Relaxed structures: Imm2 Cu2GeTe3(010) on P42/m La2Pd2O5(100)

3 cells of Cu2GeTe3(010) on 2 of La2Pd2O5(100), with [001] along [001]; the film is strained by +4.0% and −4.7% in the plane and +0.9% along its normal. The learned potential PET-MAD placed the film on the substrate, for up to three pairs of terminations. DFT then relaxed up to 6 Å on each side of the interface, with the rest of the substrate held and the rest of the film rigid, and the same atoms of each slab alone.

The interface (12 Cu, 6 Ge, 32 La, 80 O, 32 Pd and 18 Te atoms), relaxed in r2SCAN+rVV10:
180
Lattice="5.6108 0 0 0 13.3557 0 0 0 53.76" pbc="T T F"
O 4.082 0.408 7.419
O 4.082 7.086 7.419
La 5.45 1.923 8.124
La 5.45 8.601 8.124
O 1.417 3.99 8.644
O 1.417 10.667 8.644
O 4.24 3.913 8.694
O 4.24 10.591 8.694
La 2.979 5.958 8.95
La 2.979 12.636 8.95
Pd 2.761 2.702 9.41
Pd 2.761 9.38 9.41
O 1.38 1.311 9.939
O 1.38 7.989 9.939
Pd 0.048 4.626 9.977
Pd 0.048 11.304 9.977
O 4.141 1.349 10.066
O 4.141 8.027 10.066
O 1.47 5.348 11.247
O 4.185 5.35 11.21
O 1.47 12.026 11.247
O 4.185 12.028 11.21
Pd 5.609 2.057 11.288
Pd 5.609 8.735 11.288
Pd 2.825 3.996 11.901
Pd 2.825 10.674 11.901
La 2.797 0.708 12.196
La 2.797 7.385 12.196
O 1.382 2.719 12.62
O 4.261 2.724 12.64
O 1.382 9.397 12.62
O 4.261 9.402 12.64
La 0 4.918 13.243
La 0 11.596 13.243
O 1.403 0 13.956
O 4.208 0 13.956
O 1.403 6.678 13.956
O 4.208 6.678 13.956
La 0 1.76 14.669
La 0 8.438 14.669
O 1.36 3.973 15.294
O 4.251 3.973 15.294
O 1.36 10.651 15.294
O 4.251 10.651 15.294
La 2.805 5.965 15.716
La 2.805 12.643 15.716
Pd 2.805 2.705 16.02
Pd 2.805 9.383 16.02
O 1.445 1.339 16.661
O 4.165 1.339 16.661
Pd 0 4.614 16.661
O 1.445 8.017 16.661
O 4.165 8.017 16.661
Pd 0 11.291 16.661
Pd 0 2.064 17.929
O 1.445 5.339 17.929
O 4.165 5.339 17.929
Pd 0 8.742 17.929
O 1.445 12.017 17.929
O 4.165 12.017 17.929
Pd 2.805 3.973 18.57
Pd 2.805 10.651 18.57
La 2.805 0.713 18.874
La 2.805 7.391 18.874
O 1.36 2.705 19.295
O 4.251 2.705 19.295
O 1.36 9.383 19.295
O 4.251 9.383 19.295
La 0 4.918 19.921
La 0 11.596 19.921
O 1.403 0 20.634
O 4.208 0 20.634
O 1.403 6.678 20.634
O 4.208 6.678 20.634
La 0 1.76 21.347
La 0 8.438 21.347
O 1.36 3.973 21.972
O 4.251 3.973 21.972
O 1.36 10.651 21.972
O 4.251 10.651 21.972
La 2.805 5.965 22.394
La 2.805 12.643 22.394
Pd 2.805 2.705 22.698
Pd 2.805 9.383 22.698
O 1.445 1.339 23.339
O 4.165 1.339 23.339
Pd 0 4.614 23.339
O 1.445 8.017 23.339
O 4.165 8.017 23.339
Pd 0 11.291 23.339
Pd 0 2.064 24.607
O 1.445 5.339 24.607
O 4.165 5.339 24.607
Pd 0 8.742 24.607
O 1.445 12.017 24.607
O 4.165 12.017 24.607
Pd 2.805 3.973 25.247
Pd 2.805 10.651 25.247
La 2.805 0.713 25.552
La 2.805 7.391 25.552
O 1.36 2.705 25.973
O 4.251 2.705 25.973
O 1.36 9.383 25.973
O 4.251 9.383 25.973
La 0 4.918 26.599
La 0 11.596 26.599
O 1.403 0 27.312
O 4.208 0 27.312
O 1.403 6.678 27.312
O 4.208 6.678 27.312
La 0 1.76 28.025
La 0 8.438 28.025
O 1.337 10.65 28.64
O 4.226 10.647 28.642
O 1.347 3.963 28.653
O 4.249 3.968 28.675
La 2.814 5.964 29.068
La 2.806 12.647 29.077
Pd 2.786 9.364 29.349
Pd 2.797 2.697 29.392
O 1.446 1.33 30.048
O 4.138 1.327 30.032
Pd 0.013 4.627 30.027
O 1.452 7.984 30.018
O 4.127 7.978 29.974
Pd 5.592 11.322 29.997
Pd 5.562 8.726 31.202
O 1.417 12.053 31.227
Pd 5.578 2.056 31.282
O 1.483 5.351 31.253
O 4.255 5.372 31.4
O 4.208 12.076 31.354
Pd 2.802 10.691 31.818
Pd 2.857 3.988 31.893
La 2.656 7.435 32.248
La 2.646 0.713 32.287
O 1.345 9.442 32.5
O 4.171 9.363 32.483
O 1.391 2.731 32.588
O 4.209 2.684 32.609
La 0.154 4.691 33.219
La 0.057 11.301 33.224
O 1.284 6.583 33.847
O 1.57 12.808 33.877
Cu 1.924 7.485 35.429
Te 3.413 9.678 35.495
Cu 2.353 12.04 35.487
Te 3.848 0.764 35.615
Te 3.511 5.333 35.657
Cu 2.741 2.972 35.985
Te 0.943 11.855 37.633
Te 0.936 2.999 37.735
Te 0.834 7.535 37.692
Ge 4.827 9.708 37.694
Ge 5.099 0.739 37.846
Ge 5 5.254 37.78
Cu 2.256 7.479 39.817
Cu 2.259 11.895 39.821
Te 3.518 0.763 39.922
Cu 2.319 3.017 39.87
Te 3.52 5.261 39.926
Te 3.514 9.688 39.94
Cu 5.086 0.78 41.923
Te 0.727 3.007 41.879
Cu 5.086 5.232 41.923
Te 0.727 7.459 41.879
Cu 5.086 9.684 41.923
Te 0.727 11.911 41.879
Te 3.67 0.782 44.04
Te 3.67 5.234 44.04
Te 3.67 9.686 44.04
Ge 2.129 3.008 44.087
Ge 2.129 7.46 44.087
Ge 2.129 11.911 44.087
Cu 5.527 0.778 45.722
Cu 5.527 5.23 45.722
Cu 5.527 9.682 45.722
Te 0.924 3.006 46.36
Te 0.924 7.458 46.36
Te 0.924 11.91 46.36

The strained slab of Imm2 Cu2GeTe3(010) alone (12 Cu, 6 Ge and 18 Te atoms), relaxed in r2SCAN+rVV10:
36
Lattice="5.6108 0 0 0 13.3557 0 0 0 24" pbc="T T F"
Te 3.716 0.787 6.553
Te 3.716 5.238 6.553
Te 3.716 9.69 6.553
Cu 2.71 3.013 7.169
Cu 2.71 7.465 7.169
Cu 2.71 11.917 7.169
Ge 4.963 0.784 8.803
Ge 4.963 5.236 8.803
Ge 4.963 9.688 8.803
Te 0.89 3.01 8.871
Te 0.89 7.462 8.871
Te 0.89 11.914 8.871
Te 3.545 0.78 11.019
Cu 2.308 3.006 10.983
Te 3.545 5.231 11.019
Cu 2.308 7.458 10.984
Te 3.545 9.683 11.019
Cu 2.308 11.909 10.983
Cu 5.099 0.772 13.044
Te 0.74 2.998 13.001
Cu 5.099 5.224 13.044
Te 0.74 7.45 13.001
Cu 5.099 9.675 13.044
Te 0.74 11.902 13.001
Te 3.683 0.774 15.161
Ge 2.142 2.999 15.208
Te 3.683 5.225 15.161
Ge 2.142 7.451 15.208
Te 3.683 9.677 15.161
Ge 2.142 11.903 15.208
Cu 5.54 0.769 16.843
Cu 5.54 5.221 16.843
Cu 5.54 9.673 16.843
Te 0.936 2.998 17.481
Te 0.936 7.45 17.481
Te 0.936 11.902 17.481
